Relaxed structures from a DFT study of these cases:
- N on O's site with added H near the interface of amorphous HfO2 on amorphous InGaZn4O7
- N on O's site near the interface of amorphous HfO2 on amorphous InGaZn4O7

They can include metastable forms and reference structures, such as a clean host or a free molecule. Learned potentials proposed many of the starting structures, and made any amorphous part.

A periodic cell (Ga11HHf40In11NO156Zn44), relaxed in r2SCAN:
264
Lattice="11 0 0 0 11 0 0 0 26.5684" pbc="T T T"
O 4.398 8.606 0.137
O 10.953 7.108 0.548
O 2.958 6.463 0.671
In 1.484 2.499 0.853
O 6.781 8.961 0.92
O 9.724 9.489 0.868
Zn 7.354 7.101 1.12
Zn 0.16 10.777 1.058
O 6.191 5.54 1.32
Zn 5.916 1.784 1.427
O 1.883 9.961 1.437
O 1.283 4.462 1.478
Zn 2.88 8.357 1.467
O 5.183 10.97 1.526
In 7.999 10.501 1.594
O 10.866 1.561 2.024
Zn 4.443 6.004 1.977
Zn 3.337 0.049 2.151
Zn 10.172 7.917 2.178
O 7.81 1.431 2.322
O 2.64 1.848 2.478
Zn 5.553 9.128 2.522
O 5.397 3.239 2.556
O 8.907 4.114 2.678
Zn 6.928 4.348 2.71
Ga 9.311 2.352 2.786
O 8.434 7.252 2.782
O 4.251 7.789 2.881
Zn 1.482 5.164 3.22
O 3.462 5.406 3.606
O 0.127 6.501 3.641
O 7.056 9.951 3.586
Zn 0.999 1.833 3.714
In 3.757 3.207 3.746
O 10.28 9.172 3.896
O 4.004 10.575 4.005
In 9.05 5.706 4.118
Zn 5.801 0.253 4.37
O 1.737 3.514 4.439
O 9.987 1.871 4.519
Zn 8.232 8.71 4.486
O 7.1 4.867 4.627
Ga 3.623 7.023 4.617
O 2.205 8.349 4.554
Zn 10.166 10.933 4.723
Ga 0.419 7.95 4.755
O 5.056 2.067 5.03
O 1.282 0.288 5.084
Ga 2.751 10.024 5.164
Zn 6.42 3.347 5.533
O 8.297 7.191 5.665
O 5.07 7.361 5.707
Zn 1.072 4.688 5.908
O 10.074 4.956 5.851
Zn 9.58 3.066 6.119
Zn 6.55 6.122 6.102
O 8.904 10.349 6.083
O 2.408 6.093 6.24
O 6.017 10.851 6.372
Ga 1.194 1.36 6.626
O 0.114 7.93 6.564
O 7.804 2.389 6.699
Zn 5.381 8.988 6.694
Zn 4.687 1.32 6.766
Ga 7.715 0.496 6.903
O 0.493 3.011 6.928
O 5.351 4.476 6.884
O 3.3 9.471 6.876
In 9.493 6.558 7.311
O 2.86 1.11 7.373
Zn 10.232 9.562 7.369
Zn 3.731 5.319 7.481
Zn 1.994 7.675 7.543
O 0.071 0.336 7.678
O 7.663 5.499 7.933
O 6.367 8.372 8.3
Ga 2.669 10.468 8.449
O 5.207 1.994 8.534
In 6.472 3.698 8.545
O 7.72 0.277 8.72
Zn 0.691 3.907 8.721
O 10.736 5.596 8.73
O 9.415 8.386 8.744
O 3.459 6.927 8.823
O 1.426 9.13 8.812
O 2.653 4.136 8.897
Zn 3.342 2.351 9.253
Ga 0.232 0.955 9.416
Zn 4.64 8.366 9.384
In 6.79 6.516 9.526
Zn 5.77 0.472 9.561
O 4.182 10.251 9.585
O 2.039 0.803 9.813
O 10.687 2.631 9.795
In 7.739 9.361 9.776
O 5.391 5.014 9.914
In 10.948 8.965 10.319
Zn 8.271 1.357 10.406
In 3.394 5.506 10.435
O 10.108 10.903 10.37
O 7.314 3.092 10.483
Ga 10.29 5.93 10.456
O 6.081 8.033 10.79
O 8.437 6.153 10.855
O 4.038 2.054 11.147
O 0.506 7.143 11.116
O 6.91 10.962 11.064
In 3.288 0.02 11.537
O 8.949 8.889 11.495
Zn 8.364 4.314 11.633
O 10.38 4.574 11.725
Zn 10.716 2.653 11.756
Zn 5.789 2.763 11.839
O 1.577 9.808 11.943
O 2.239 4.692 12.018
O 3.722 6.919 12.076
Zn 2.063 7.954 12.176
Zn 9.379 10.66 12.231
O 9.08 1.621 12.277
Zn 2.642 2.796 12.302
Zn 8.306 7.407 12.533
Ga 5.207 7.961 12.453
O 4.692 9.733 12.52
O 1 1.847 12.934
Zn 6.322 10.864 12.95
Zn 0.512 5.503 13.056
O 5.055 4.121 13.205
O 6.53 7.082 13.405
N 6.374 1.748 13.538
O 8.178 4.165 13.574
Zn 3.43 5.228 13.585
O 3.62 0.848 13.656
Zn 1.009 10.899 13.684
Ga 8.153 2.287 13.818
O 1.388 7.136 13.799
O 9.548 6.705 13.88
O 10.161 10.004 13.875
Zn 6.457 5.129 13.956
O 2.89 3.258 14.277
Zn 10.747 8.171 14.315
O 7.094 9.616 14.281
Zn 3.949 10.109 14.418
Hf 4.718 2.348 14.638
O 10.913 4.302 14.64
O 4.434 8.221 14.775
Hf 1.1 2.715 14.941
O 2.068 9.699 14.914
O 9.227 1.557 15.154
Hf 9.246 5.282 15.321
Hf 8.674 10.372 15.336
O 3.053 5.754 15.462
Hf 2.519 7.695 15.5
Hf 6.45 7.879 15.519
O 0.906 0.884 15.583
O 7.228 5.93 15.602
O 5.063 3.821 16.058
O 8.397 8.382 16.11
O 0.582 7.971 16.186
O 8.181 3.801 16.263
O 4.547 0.958 16.356
O 7.437 0.523 16.51
O 10.159 10.033 16.614
H 3.682 1.036 16.822
O 1.875 3.283 16.758
Hf 1.226 10.282 16.844
O 5.364 6.606 17.036
O 5.817 9.164 16.998
Hf 3.381 4.646 17.149
O 9.778 6.054 17.121
Hf 8.718 2.093 17.208
O 2.847 8.806 17.244
Hf 6.587 4.745 17.383
Hf 9.997 8.066 17.442
Hf 5.905 0.078 17.789
O 2.016 0.723 17.978
O 10.274 3.533 18.046
Hf 4.448 7.955 18.211
O 10.171 1.047 18.27
O 2.966 6.257 18.324
O 7.249 2.864 18.352
Hf 0.919 2.31 18.479
O 4.893 4.284 18.528
O 0.254 9.431 18.653
O 7.676 5.827 18.759
O 8.698 8.686 18.921
O 7.525 0.291 19.022
O 4.768 9.876 19.039
O 2.327 3.81 19.177
Hf 9.565 5.115 19.182
O 5.103 1.488 19.259
O 0.304 6.87 19.349
Hf 9.402 10.605 19.576
O 5.621 7.419 19.843
Hf 4.192 3.24 20.11
Hf 1.843 5.677 20.094
Hf 7.651 7.679 20.308
Hf 7.228 2.006 20.358
O 8.669 3.648 20.384
Hf 1.061 8.759 20.357
O 0.665 1.983 20.483
O 2.754 7.575 20.635
O 2.394 10.315 20.551
Hf 4.358 10.973 20.617
O 10.967 4.665 20.714
O 9.019 1.138 20.835
O 8.995 6.405 20.934
O 5.904 3.432 21.116
O 10.893 10.342 21.063
O 3.339 1.674 21.217
O 3.562 4.984 21.2
O 8.37 9.516 21.295
O 6.188 0.509 21.446
Hf 10.063 2.752 21.548
Hf 4.69 7.385 21.687
Hf 1.587 0.706 21.854
O 4.703 9.448 21.942
O 10.965 7.993 22.058
O 6.711 7.988 22.166
O 1.401 5.934 22.319
Hf 10.218 5.902 22.482
O 5.746 5.885 22.641
O 7.834 2.527 22.656
Hf 6.612 10.034 22.738
O 10.844 1.163 22.932
Hf 9.891 9.862 22.853
O 1.722 3.246 22.951
Hf 6.543 4.072 22.988
O 1.654 9.728 23.019
O 10.297 3.946 23.188
Hf 2.945 4.67 23.154
O 8.276 5.487 23.443
O 3.567 7.261 23.375
Hf 1.544 7.714 23.461
O 4.622 3.479 23.633
O 8.296 10.889 23.57
O 2.357 0.991 23.802
O 8.84 8.263 23.782
Hf 7.109 7.074 24.11
O 5.735 0.586 24.235
Hf 0.544 2.458 24.494
O 10.957 6.722 24.467
O 6.073 8.886 24.518
Hf 7.756 1.506 24.662
O 10.787 9.671 24.741
Hf 4.069 1.878 24.857
Zn 9.146 4.14 24.896
O 2.456 5.659 24.873
O 7.192 3.577 24.978
Hf 1.851 10.422 25.029
O 9.549 2.092 25.098
O 5.599 6.102 25.257
O 2.148 8.397 25.289
Hf 3.906 7.144 25.488
O 2.404 2.908 25.59
Hf 9.854 8.096 25.647
O 10.987 4.106 25.728
O 3.675 0.023 25.773
O 8.191 6.998 25.914
O 0.816 0.879 26.055
Hf 5.569 10.175 26.077
O 7.297 0.385 26.324
Zn 5.919 4.393 26.283
O 5.127 2.592 26.372
Hf 1.094 5.631 26.417

A periodic cell (Ga11HHf40In11NO156Zn44), relaxed in r2SCAN:
264
Lattice="11 0 0 0 11 0 0 0 26.5684" pbc="T T T"
O 4.38 8.606 0.131
O 10.938 7.109 0.538
O 2.945 6.464 0.666
In 1.484 2.493 0.858
O 6.766 8.963 0.911
O 9.716 9.491 0.858
Zn 7.346 7.104 1.116
Zn 0.159 10.773 1.063
O 6.184 5.544 1.321
Zn 5.904 1.783 1.426
O 1.277 4.459 1.478
Zn 2.87 8.356 1.469
O 1.869 9.955 1.481
O 5.169 10.97 1.524
In 7.989 10.502 1.58
O 10.868 1.56 2.023
Zn 4.434 6.008 1.974
Zn 3.33 0.045 2.168
Zn 10.172 7.92 2.175
O 7.809 1.432 2.308
O 2.639 1.848 2.485
Zn 5.547 9.13 2.52
O 5.395 3.24 2.556
O 8.906 4.113 2.674
Zn 6.926 4.35 2.709
Ga 9.309 2.349 2.78
O 8.433 7.25 2.777
O 4.247 7.79 2.88
Zn 1.482 5.162 3.222
O 3.462 5.408 3.609
O 0.128 6.502 3.639
O 7.059 9.949 3.577
Zn 0.997 1.834 3.721
In 3.759 3.206 3.752
O 10.282 9.167 3.895
O 4.007 10.57 4.015
In 9.053 5.702 4.115
Zn 5.807 0.244 4.373
O 1.739 3.515 4.442
O 9.987 1.867 4.513
Zn 8.231 8.701 4.473
O 7.104 4.864 4.627
Ga 3.63 7.023 4.621
O 2.208 8.343 4.569
Zn 10.17 10.93 4.719
Ga 0.421 7.947 4.758
O 5.062 2.062 5.029
O 1.287 0.285 5.092
Ga 2.756 10.018 5.175
Zn 6.423 3.344 5.535
O 8.301 7.188 5.661
O 5.077 7.361 5.709
O 10.08 4.95 5.847
Zn 1.079 4.684 5.917
Zn 9.587 3.061 6.117
Zn 6.553 6.117 6.106
O 8.912 10.352 6.084
O 2.415 6.086 6.259
O 6.027 10.84 6.371
Ga 1.203 1.349 6.639
O 0.115 7.927 6.568
O 7.812 2.387 6.703
Zn 5.387 8.98 6.714
Zn 4.696 1.307 6.763
Ga 7.72 0.492 6.909
O 0.497 3.001 6.931
O 5.364 4.478 6.887
O 3.313 9.469 6.886
In 9.496 6.552 7.309
O 2.872 1.107 7.384
Zn 10.227 9.557 7.368
Zn 3.742 5.311 7.5
Zn 2.003 7.659 7.559
O 0.09 0.318 7.694
O 7.671 5.504 7.943
O 6.369 8.359 8.323
O 5.238 1.986 8.517
In 6.501 3.688 8.539
Ga 2.688 10.459 8.462
O 7.735 0.262 8.722
Zn 0.703 3.896 8.725
O 10.74 5.583 8.722
O 9.423 8.381 8.752
O 1.452 9.113 8.828
O 2.662 4.129 8.907
O 3.475 6.909 8.85
Zn 3.367 2.347 9.247
Ga 0.255 0.939 9.431
Zn 4.646 8.351 9.418
In 6.788 6.51 9.545
Zn 5.79 0.487 9.584
O 4.207 10.243 9.597
O 2.059 0.789 9.825
O 10.705 2.616 9.803
In 7.746 9.349 9.791
O 5.411 4.99 9.916
In 10.955 8.955 10.314
Zn 8.325 1.339 10.398
Ga 10.299 5.929 10.446
O 10.113 10.895 10.378
O 7.362 3.07 10.471
In 3.42 5.475 10.462
O 6.088 8.032 10.829
O 8.447 6.144 10.86
O 4.098 2.045 11.099
O 0.526 7.129 11.104
O 6.949 10.954 11.073
In 3.323 0.006 11.541
O 8.968 8.866 11.512
Zn 8.4 4.296 11.612
O 10.411 4.577 11.716
Zn 10.788 2.665 11.76
Zn 5.817 2.757 11.831
O 1.572 9.813 11.935
O 2.283 4.649 12.059
O 3.731 6.927 12.085
Zn 2.08 7.965 12.148
Zn 9.397 10.631 12.249
O 9.15 1.605 12.289
Zn 2.757 2.738 12.373
Zn 8.295 7.383 12.542
Ga 5.201 7.988 12.507
O 4.698 9.76 12.588
O 1.031 1.878 12.978
Zn 0.563 5.513 13.027
Zn 6.347 10.837 12.951
O 5.105 4.127 13.144
O 6.52 7.048 13.421
O 3.575 0.932 13.547
N 6.422 1.72 13.522
O 8.228 4.132 13.563
Zn 3.507 5.225 13.592
Zn 1.056 10.91 13.637
Ga 8.179 2.268 13.764
O 1.371 7.186 13.775
Zn 6.489 5.09 13.942
O 9.531 6.669 13.895
O 10.144 10.01 13.926
Zn 10.706 8.153 14.313
O 7.072 9.539 14.273
O 3.003 3.299 14.355
O 10.963 4.304 14.628
Zn 4.038 10.28 14.615
Hf 4.782 2.253 14.699
O 4.44 8.263 14.774
O 2.091 9.83 14.949
Hf 1.218 2.811 14.961
H 10.269 1.262 15.148
O 9.265 1.463 15.154
Hf 9.248 5.223 15.321
O 3.063 5.813 15.447
Hf 2.523 7.764 15.44
Hf 8.613 10.235 15.385
Hf 6.431 7.817 15.522
O 0.691 1 15.581
O 7.237 5.872 15.608
O 4.723 0.714 16.049
O 5.097 3.782 16.078
O 8.391 8.309 16.129
O 8.185 3.695 16.243
O 0.574 7.996 16.157
O 7.454 0.525 16.456
O 10.129 10.014 16.666
O 1.87 3.354 16.804
Hf 1.189 10.316 16.852
O 5.33 6.579 17.009
O 5.849 9.126 17.006
Hf 3.405 4.701 17.13
O 9.778 6.008 17.099
O 2.831 8.809 17.22
Hf 8.63 2.042 17.361
Hf 6.591 4.739 17.383
Hf 10.051 8.009 17.484
Hf 5.802 0.1 17.653
O 1.92 0.731 17.994
O 10.22 3.518 18.102
Hf 4.43 7.964 18.185
O 10.17 1.04 18.291
O 2.952 6.272 18.34
O 7.234 2.982 18.427
Hf 0.9 2.342 18.489
O 4.886 4.329 18.528
O 0.292 9.397 18.651
O 7.675 5.885 18.752
O 7.562 0.46 18.902
O 8.696 8.707 18.908
O 4.724 9.904 18.974
O 5.072 1.514 19.2
O 2.306 3.828 19.213
Hf 9.554 5.137 19.197
O 0.214 6.82 19.268
Hf 9.364 10.619 19.567
O 5.585 7.437 19.826
Hf 4.173 3.256 20.087
Hf 1.81 5.687 20.092
Hf 7.627 7.683 20.275
Hf 7.208 2.039 20.394
O 8.644 3.685 20.448
Hf 1.062 8.811 20.381
O 0.654 2.005 20.492
O 2.378 10.348 20.542
O 2.707 7.586 20.644
Hf 4.346 10.994 20.563
O 10.95 4.681 20.731
O 8.997 1.154 20.846
O 8.967 6.429 20.947
O 5.864 3.449 21.13
O 10.866 10.37 21.053
O 3.338 1.688 21.204
O 3.537 5.012 21.2
O 8.33 9.541 21.269
O 6.174 0.507 21.397
Hf 10.059 2.764 21.553
Hf 4.665 7.386 21.675
Hf 1.583 0.738 21.855
O 4.684 9.46 21.895
O 10.945 8.004 22.044
O 6.689 7.994 22.146
O 1.373 5.94 22.322
Hf 10.184 5.912 22.492
O 5.723 5.899 22.638
O 7.766 2.513 22.666
Hf 6.579 10.036 22.712
Hf 9.863 9.874 22.839
O 10.83 1.167 22.938
O 1.69 3.237 22.94
Hf 6.51 4.085 23.001
O 1.644 9.733 22.994
Hf 2.91 4.67 23.144
O 10.268 3.951 23.199
O 3.548 7.281 23.369
O 8.247 5.489 23.451
Hf 1.523 7.721 23.452
O 4.591 3.494 23.643
O 8.264 10.886 23.559
O 2.355 0.997 23.795
O 8.822 8.264 23.763
Hf 7.087 7.086 24.097
O 5.704 0.596 24.22
Hf 0.513 2.464 24.503
O 10.935 6.728 24.458
O 6.046 8.896 24.499
Hf 7.727 1.507 24.652
O 10.771 9.673 24.717
Hf 4.052 1.883 24.858
Zn 9.118 4.144 24.907
O 2.434 5.666 24.865
O 7.17 3.58 24.986
Hf 1.834 10.428 25.008
O 9.522 2.091 25.097
O 5.582 6.108 25.252
O 2.127 8.407 25.28
Hf 3.886 7.147 25.479
O 2.376 2.915 25.586
Hf 9.839 8.101 25.637
O 10.958 4.112 25.732
O 3.652 0.025 25.774
O 8.172 7.014 25.904
O 0.802 0.874 26.05
Hf 5.545 10.175 26.071
O 7.269 0.385 26.314
Zn 5.899 4.399 26.288
O 5.102 2.597 26.377
Hf 1.08 5.628 26.419

A periodic cell (Ga11HHf40In11NO156Zn44), relaxed in r2SCAN:
264
Lattice="11 0 0 0 11 0 0 0 26.5684" pbc="T T T"
O 4.377 8.607 0.15
O 10.938 7.106 0.552
O 2.945 6.463 0.672
In 1.468 2.496 0.858
O 6.766 8.958 0.918
O 9.71 9.486 0.869
Zn 7.342 7.098 1.123
Zn 0.151 10.771 1.064
O 6.177 5.54 1.32
Zn 5.898 1.782 1.429
O 1.276 4.46 1.484
Zn 2.861 8.353 1.478
O 1.863 9.954 1.476
O 5.166 10.969 1.53
In 7.985 10.499 1.591
O 10.854 1.558 2.026
Zn 4.43 6.004 1.981
Zn 3.322 0.046 2.166
Zn 10.165 7.917 2.184
O 7.797 1.43 2.318
O 2.627 1.847 2.483
O 5.38 3.245 2.547
Zn 5.541 9.123 2.522
O 8.897 4.11 2.679
Zn 6.917 4.348 2.708
Ga 9.298 2.347 2.786
O 8.425 7.249 2.783
O 4.239 7.787 2.888
Zn 1.472 5.163 3.227
O 3.452 5.408 3.616
O 0.118 6.5 3.649
O 7.048 9.946 3.582
Zn 0.988 1.833 3.72
In 3.746 3.207 3.745
O 10.273 9.165 3.899
O 3.994 10.573 4.016
In 9.042 5.702 4.119
Zn 5.795 0.242 4.372
O 1.728 3.514 4.445
O 9.977 1.866 4.518
Zn 8.223 8.706 4.485
O 7.091 4.869 4.623
Ga 3.619 7.024 4.627
O 2.195 8.342 4.571
Zn 10.163 10.927 4.723
Ga 0.408 7.946 4.767
O 5.053 2.067 5.019
O 1.273 0.282 5.089
Ga 2.744 10.018 5.175
Zn 6.41 3.349 5.53
O 8.289 7.19 5.668
O 5.064 7.369 5.715
Zn 1.068 4.685 5.918
O 10.068 4.951 5.851
Zn 9.576 3.062 6.118
Zn 6.54 6.124 6.099
O 8.898 10.344 6.08
O 2.402 6.089 6.264
O 6.011 10.847 6.375
Ga 1.185 1.349 6.633
O 0.095 7.929 6.576
Zn 4.671 1.316 6.747
O 7.798 2.391 6.696
Zn 5.37 8.985 6.725
Ga 7.711 0.494 6.899
O 0.486 3.002 6.932
O 5.353 4.493 6.882
O 3.3 9.47 6.886
In 9.487 6.551 7.312
O 2.854 1.106 7.376
Zn 10.204 9.556 7.382
Zn 3.729 5.317 7.51
Zn 1.99 7.655 7.567
O 0.067 0.321 7.688
O 7.663 5.512 7.942
O 6.353 8.376 8.336
O 5.21 2.008 8.496
In 6.489 3.7 8.527
Ga 2.667 10.46 8.455
O 7.742 0.267 8.71
Zn 0.705 3.894 8.723
O 10.759 5.594 8.713
O 9.411 8.389 8.786
O 1.432 9.114 8.821
O 2.657 4.143 8.912
O 3.464 6.913 8.861
Zn 3.347 2.356 9.251
Ga 0.232 0.949 9.422
Zn 4.63 8.354 9.443
Zn 5.763 0.489 9.511
In 6.775 6.523 9.535
O 4.182 10.247 9.595
O 2.038 0.796 9.814
O 10.689 2.626 9.799
In 7.732 9.366 9.816
O 5.406 4.996 9.922
In 10.958 8.967 10.328
Zn 8.267 1.357 10.402
Ga 10.318 5.915 10.437
O 10.107 10.894 10.38
O 7.332 3.097 10.456
In 3.423 5.483 10.482
O 8.455 6.13 10.828
O 6.086 8.031 10.841
O 6.878 10.994 11.016
O 4.061 2.083 11.107
O 0.484 7.147 11.138
In 3.299 0.012 11.528
Zn 8.397 4.273 11.608
O 8.901 8.919 11.585
O 10.4 4.574 11.715
Zn 10.743 2.655 11.759
Zn 5.756 2.894 11.82
O 1.576 9.804 11.922
O 2.257 4.666 12.058
O 3.743 6.96 12.072
Zn 2.081 7.963 12.158
O 9.081 1.633 12.277
Zn 9.487 10.698 12.262
Zn 2.7 2.747 12.378
Zn 8.39 7.274 12.48
Ga 5.212 7.997 12.534
O 4.713 9.779 12.605
Zn 6.197 0.076 12.825
O 0.987 1.863 12.965
O 5.059 4.258 13.128
Zn 0.545 5.488 13.056
H 7.645 9.231 13.322
O 3.539 0.911 13.526
N 6.365 1.865 13.517
O 6.622 7.189 13.463
O 8.209 4.181 13.56
Zn 3.428 5.209 13.631
Zn 1.123 10.91 13.698
Ga 8.164 2.301 13.826
O 1.425 7.14 13.786
Zn 6.484 5.152 13.922
O 9.591 6.674 13.884
O 10.262 10.006 13.889
O 7.297 9.826 14.004
Zn 10.775 8.151 14.309
O 2.91 3.263 14.363
O 10.935 4.301 14.646
Zn 4.064 10.267 14.606
Hf 4.713 2.249 14.713
O 4.526 8.228 14.777
O 2.174 9.731 14.925
Hf 1.108 2.705 14.967
O 9.273 1.568 15.152
Hf 9.262 5.245 15.317
Hf 8.827 10.415 15.383
O 3.083 5.779 15.488
Hf 2.561 7.729 15.458
O 0.953 0.874 15.623
O 7.222 5.868 15.616
Hf 6.427 7.765 15.63
O 4.761 0.681 16.024
O 8.404 8.421 16.026
O 5.046 3.76 16.081
O 8.179 3.76 16.242
O 0.62 7.953 16.166
O 7.507 0.463 16.506
O 10.246 10.023 16.641
O 1.82 3.304 16.804
Hf 1.313 10.294 16.891
O 5.372 6.59 17.048
O 5.865 9.113 17.04
Hf 3.356 4.625 17.146
O 9.764 6.052 17.104
Hf 8.704 2.079 17.232
O 2.873 8.79 17.235
Hf 6.58 4.687 17.39
Hf 10.054 8.04 17.446
Hf 5.833 0.078 17.68
O 1.945 0.707 18.104
O 10.228 3.527 18.056
Hf 4.429 7.931 18.244
O 10.141 1.04 18.289
O 7.213 2.857 18.336
O 2.969 6.24 18.339
Hf 0.887 2.312 18.511
O 4.869 4.282 18.529
O 7.661 5.794 18.736
O 0.292 9.386 18.656
O 8.707 8.667 18.892
O 7.495 0.305 18.984
O 4.711 9.885 18.987
O 5.073 1.491 19.22
O 2.297 3.81 19.211
Hf 9.548 5.12 19.183
O 0.255 6.824 19.304
Hf 9.35 10.601 19.57
O 5.62 7.421 19.852
Hf 4.169 3.234 20.105
Hf 1.819 5.673 20.096
Hf 7.192 1.986 20.332
Hf 7.644 7.701 20.311
O 8.634 3.633 20.375
Hf 1.052 8.774 20.383
O 0.615 1.999 20.516
O 2.743 7.575 20.612
O 2.373 10.312 20.569
Hf 4.334 10.975 20.575
O 10.926 4.669 20.741
O 8.971 1.117 20.845
O 8.959 6.404 20.936
O 5.881 3.413 21.118
O 10.864 10.346 21.059
O 3.313 1.67 21.2
O 3.55 4.993 21.201
O 8.344 9.509 21.275
O 6.153 0.508 21.43
Hf 9.997 2.742 21.571
Hf 4.673 7.38 21.691
Hf 1.56 0.716 21.85
O 4.681 9.446 21.913
O 10.937 7.983 22.059
O 6.689 7.993 22.175
O 1.387 5.939 22.314
Hf 10.196 5.893 22.476
O 5.73 5.882 22.647
O 7.835 2.53 22.665
Hf 6.563 10.043 22.743
O 10.819 1.151 22.95
Hf 9.869 9.865 22.855
O 1.714 3.25 22.966
Hf 6.528 4.066 22.982
O 1.621 9.717 23.013
O 10.28 3.939 23.206
Hf 2.936 4.676 23.154
O 8.258 5.486 23.441
O 3.545 7.268 23.373
Hf 1.516 7.707 23.471
O 4.608 3.477 23.634
O 8.266 10.887 23.558
O 2.342 0.987 23.793
O 8.815 8.269 23.788
Hf 7.09 7.072 24.109
O 5.713 0.578 24.226
Hf 0.525 2.46 24.498
O 10.935 6.716 24.472
O 6.031 8.88 24.52
Hf 7.741 1.503 24.665
O 10.765 9.667 24.74
Hf 4.048 1.877 24.856
Zn 9.127 4.14 24.905
O 2.437 5.667 24.873
O 7.174 3.576 24.976
Hf 1.829 10.423 25.017
O 9.529 2.087 25.11
O 5.578 6.103 25.26
O 2.131 8.402 25.292
Hf 3.891 7.152 25.49
O 2.388 2.903 25.596
Hf 9.834 8.092 25.65
O 10.97 4.101 25.741
O 3.653 0.02 25.77
O 8.174 6.992 25.915
O 0.802 0.873 26.056
Hf 5.545 10.172 26.082
O 7.276 0.378 26.32
Zn 5.901 4.392 26.282
O 5.115 2.584 26.367
Hf 1.08 5.629 26.423
